Relaxed point defects in PdNbTe5 (Pnma)

Each is one defect in a periodic cell, named by the atoms that it adds and removes. Nearby atoms may have rearranged, and its site needn't be the most stable one. Unless it was free, the lattice is the bulk crystal's, which may come from another functional.

One Nb vacancy (Nb11Pd12Te60), relaxed in r2SCAN+rVV10:
83
Lattice="0 11.2544 0 0 11.2544 13.1693 15.6282 22.5088 0" pbc="T T T"
Te 5.421 12.192 1.111
Te 5.417 15.943 1.101
Te 5.417 19.696 1.101
Te 2.793 6.565 1.796
Te 2.792 10.316 1.798
Te 2.792 14.069 1.798
Te 14.747 23.447 1.797
Te 14.755 27.193 1.821
Te 14.755 30.954 1.821
Te 11.552 19.702 1.926
Te 11.552 27.191 1.926
Te 7.973 14.061 2.015
Te 7.976 17.819 2.004
Te 7.973 21.578 2.015
Te 11.55 23.447 1.954
Pd 1.457 8.442 3.193
Pd 1.451 12.192 3.189
Nb 5.358 14.077 3.244
Pd 1.457 15.942 3.193
Nb 5.358 21.562 3.244
Nb 5.359 17.819 3.251
Nb 13.189 25.314 3.346
Nb 13.174 29.074 3.339
Nb 13.189 32.833 3.346
Pd 9.276 19.698 3.405
Pd 9.27 23.447 3.416
Pd 9.276 27.195 3.405
Te 0.159 6.565 4.596
Te 0.174 10.317 4.624
Te 3.717 12.192 4.637
Te 0.174 14.067 4.624
Te 3.726 15.936 4.664
Te 3.726 19.703 4.664
Te 6.945 15.946 4.775
Te 6.945 19.693 4.775
Te 10.623 21.569 4.799
Te 6.936 23.447 4.788
Te 10.623 25.324 4.799
Te 10.61 29.074 4.795
Te 13.243 27.199 5.476
Te 13.243 30.948 5.476
Te 13.315 34.701 5.505
Te 2.42 17.819 7.647
Te 2.449 10.296 7.743
Te 2.449 14.088 7.743
Te 4.988 23.447 8.072
Te 5.025 15.959 8.329
Te 5.025 19.68 8.329
Te 8.677 21.59 8.336
Te 8.677 25.303 8.336
Te 8.675 29.074 8.354
Te 11.929 25.306 8.531
Te 11.851 29.074 8.48
Te 11.929 32.842 8.531
Te 15.421 30.981 8.607
Te 15.421 38.421 8.607
Te 0.558 12.192 9.274
Pd 6.339 17.819 9.724
Pd 6.288 21.642 9.669
Pd 6.288 25.252 9.669
Nb 2.462 16.005 9.806
Nb 2.462 19.634 9.806
Nb 10.246 23.447 9.887
Nb 10.232 27.185 9.875
Nb 10.232 30.962 9.875
Pd 14.132 29.074 9.967
Pd 14.169 32.836 10.053
Pd 14.169 36.566 10.053
Te 7.625 23.447 11.143
Te 7.577 27.149 11.097
Te 7.577 30.999 11.097
Te 4.033 21.556 11.175
Te 4.033 25.337 11.175
Te 4.095 17.819 11.261
Te 0.879 14.184 11.445
Te 0.831 17.819 11.369
Te 0.879 21.455 11.445
Te 12.778 30.942 11.354
Te 12.8 34.701 11.419
Te 12.778 38.46 11.354
Te 10.132 25.312 12.023
Te 10.158 29.074 12.013
Te 10.132 32.835 12.023
